Relaxed surfaces of Nb3GaSi (Cmmm)

Miller indices refer to the conventional cell with roughly a = 9.6 Å, b = 9.8 Å, c = 3.5 Å. A slab's termination, or an adsorbate's site, needn't be the most stable one. Unless it was free, the lattice is the bulk crystal's, which may come from another functional.

A (001) slab (6 Ga, 18 Nb and 6 Si atoms), relaxed in r2SCAN with the first 10 atoms held:
30
Lattice="6.8281 0 0 -0.0858 6.8275 0 0 0 23.5186" pbc="T T F"
Nb 1.125 1.139 10.885
Nb 4.63 2.17 10.885
Nb 2.112 4.657 10.885
Nb 5.618 5.689 10.885
Nb 3.414 0 12.633
Si 5.965 0.852 12.633
Ga 2.516 2.548 12.633
Nb -0.043 3.414 12.633
Ga 4.226 4.28 12.633
Si 0.777 5.975 12.633
Nb 1.018 1.031 7.509
Nb 4.726 2.076 7.505
Nb 2.017 4.751 7.505
Nb 5.724 5.797 7.509
Ga 2.521 2.553 9.023
Ga 4.221 4.274 9.023
Nb 3.414 0 9.072
Nb -0.043 3.414 9.072
Si 5.97 0.848 9.218
Si 0.772 5.98 9.218
Nb 1.109 1.123 14.414
Nb 4.635 2.165 14.373
Nb 2.107 4.662 14.373
Nb 5.634 5.705 14.414
Nb 3.414 0 15.935
Nb -0.043 3.414 15.935
Si 5.956 0.861 16.23
Ga 2.519 2.551 16.15
Ga 4.223 4.277 16.15
Si 0.786 5.967 16.23

A (001) slab with H added as an adsorbate (6 Ga, 1 H, 18 Nb and 6 Si atoms), relaxed in r2SCAN with the first 20 atoms held:
31
Lattice="6.8281 0 0 -0.0858 6.8275 0 0 0 23.5186" pbc="T T F"
Si 5.956 0.861 6.039
Si 0.786 5.967 6.039
Ga 2.519 2.551 6.118
Ga 4.223 4.277 6.118
Nb 3.414 0 6.334
Nb -0.043 3.414 6.334
Nb 1.109 1.123 7.855
Nb 4.635 2.165 7.896
Nb 2.107 4.662 7.896
Nb 5.634 5.705 7.855
Nb 3.414 0 9.635
Si 5.965 0.852 9.635
Ga 2.516 2.548 9.635
Nb -0.043 3.414 9.635
Ga 4.226 4.28 9.635
Si 0.777 5.975 9.635
Nb 1.125 1.139 11.383
Nb 4.63 2.17 11.383
Nb 2.112 4.657 11.383
Nb 5.618 5.689 11.383
Si 5.965 0.853 13.02
Si 0.771 5.98 13.105
Ga 2.528 2.543 13.217
Nb -0.034 3.419 13.203
Ga 4.232 4.266 13.22
Nb 3.323 6.82 13.2
Nb 0.968 1.11 14.764
Nb 4.717 2.077 14.778
Nb 2.076 4.691 14.755
Nb 5.642 5.85 14.765
H 6.055 0.763 15.822

A (001) slab with H added as an adsorbate (6 Ga, 1 H, 18 Nb and 6 Si atoms), relaxed in r2SCAN with the first 20 atoms held:
31
Lattice="6.8281 0 0 -0.0858 6.8275 0 0 0 23.5186" pbc="T T F"
Si 5.956 0.861 6.039
Si 0.786 5.967 6.039
Ga 2.519 2.551 6.118
Ga 4.223 4.277 6.118
Nb 3.414 0 6.334
Nb -0.043 3.414 6.334
Nb 1.109 1.123 7.855
Nb 4.635 2.165 7.896
Nb 2.107 4.662 7.896
Nb 5.634 5.705 7.855
Nb 3.414 0 9.635
Si 5.965 0.852 9.635
Ga 2.516 2.548 9.635
Nb -0.043 3.414 9.635
Ga 4.226 4.28 9.635
Si 0.777 5.975 9.635
Nb 1.125 1.139 11.383
Nb 4.63 2.17 11.383
Nb 2.112 4.657 11.383
Nb 5.618 5.689 11.383
Si 5.96 0.857 13.12
Ga 2.519 2.551 13.136
Ga 4.223 4.277 13.136
Si 0.782 5.97 13.12
Nb 3.414 0 13.212
Nb -0.043 3.414 13.212
Nb 4.607 2.193 14.747
Nb 2.135 4.634 14.747
Nb 1.078 1.092 14.78
Nb 5.664 5.736 14.78
H 0 0 15.97

A (001) slab with H added as an adsorbate (6 Ga, 1 H, 18 Nb and 6 Si atoms), relaxed in r2SCAN with the first 20 atoms held:
31
Lattice="6.8281 0 0 -0.0858 6.8275 0 0 0 23.5186" pbc="T T F"
Si 5.956 0.861 6.039
Si 0.786 5.967 6.039
Ga 2.519 2.551 6.118
Ga 4.223 4.277 6.118
Nb 3.414 0 6.334
Nb -0.043 3.414 6.334
Nb 1.109 1.123 7.855
Nb 4.635 2.165 7.896
Nb 2.107 4.662 7.896
Nb 5.634 5.705 7.855
Nb 3.414 0 9.635
Si 5.965 0.852 9.635
Ga 2.516 2.548 9.635
Nb -0.043 3.414 9.635
Ga 4.226 4.28 9.635
Si 0.777 5.975 9.635
Nb 1.125 1.139 11.383
Nb 4.63 2.17 11.383
Nb 2.112 4.657 11.383
Nb 5.618 5.689 11.383
Ga 4.213 4.267 13.039
Si 5.941 0.836 13.104
Si 0.762 5.952 13.102
Nb 3.405 0.002 13.208
Nb -0.04 3.405 13.208
Ga 2.512 2.543 13.317
Nb 5.605 5.672 14.739
Nb 0.983 0.994 14.8
Nb 4.786 2.32 14.798
Nb 2.256 4.812 14.798
H 4.105 4.161 15.631

A (001) slab with H added as an adsorbate (6 Ga, 1 H, 18 Nb and 6 Si atoms), relaxed in r2SCAN with the first 20 atoms held:
31
Lattice="6.8281 0 0 -0.0858 6.8275 0 0 0 23.5186" pbc="T T F"
Si 5.956 0.861 6.039
Si 0.786 5.967 6.039
Ga 2.519 2.551 6.118
Ga 4.223 4.277 6.118
Nb 3.414 0 6.334
Nb -0.043 3.414 6.334
Nb 1.109 1.123 7.855
Nb 4.635 2.165 7.896
Nb 2.107 4.662 7.896
Nb 5.634 5.705 7.855
Nb 3.414 0 9.635
Si 5.965 0.852 9.635
Ga 2.516 2.548 9.635
Nb -0.043 3.414 9.635
Ga 4.226 4.28 9.635
Si 0.777 5.975 9.635
Nb 1.125 1.139 11.383
Nb 4.63 2.17 11.383
Nb 2.112 4.657 11.383
Nb 5.618 5.689 11.383
Si 5.971 0.85 13.066
Si 0.771 5.977 13.066
Nb 3.414 0 13.2
Ga 2.513 2.561 13.225
Nb -0.043 3.414 13.22
Ga 4.229 4.266 13.225
Nb 1.023 1.055 14.76
Nb 4.688 2.083 14.767
Nb 2.055 4.745 14.767
Nb 5.719 5.773 14.76
H 3.414 0 15.182
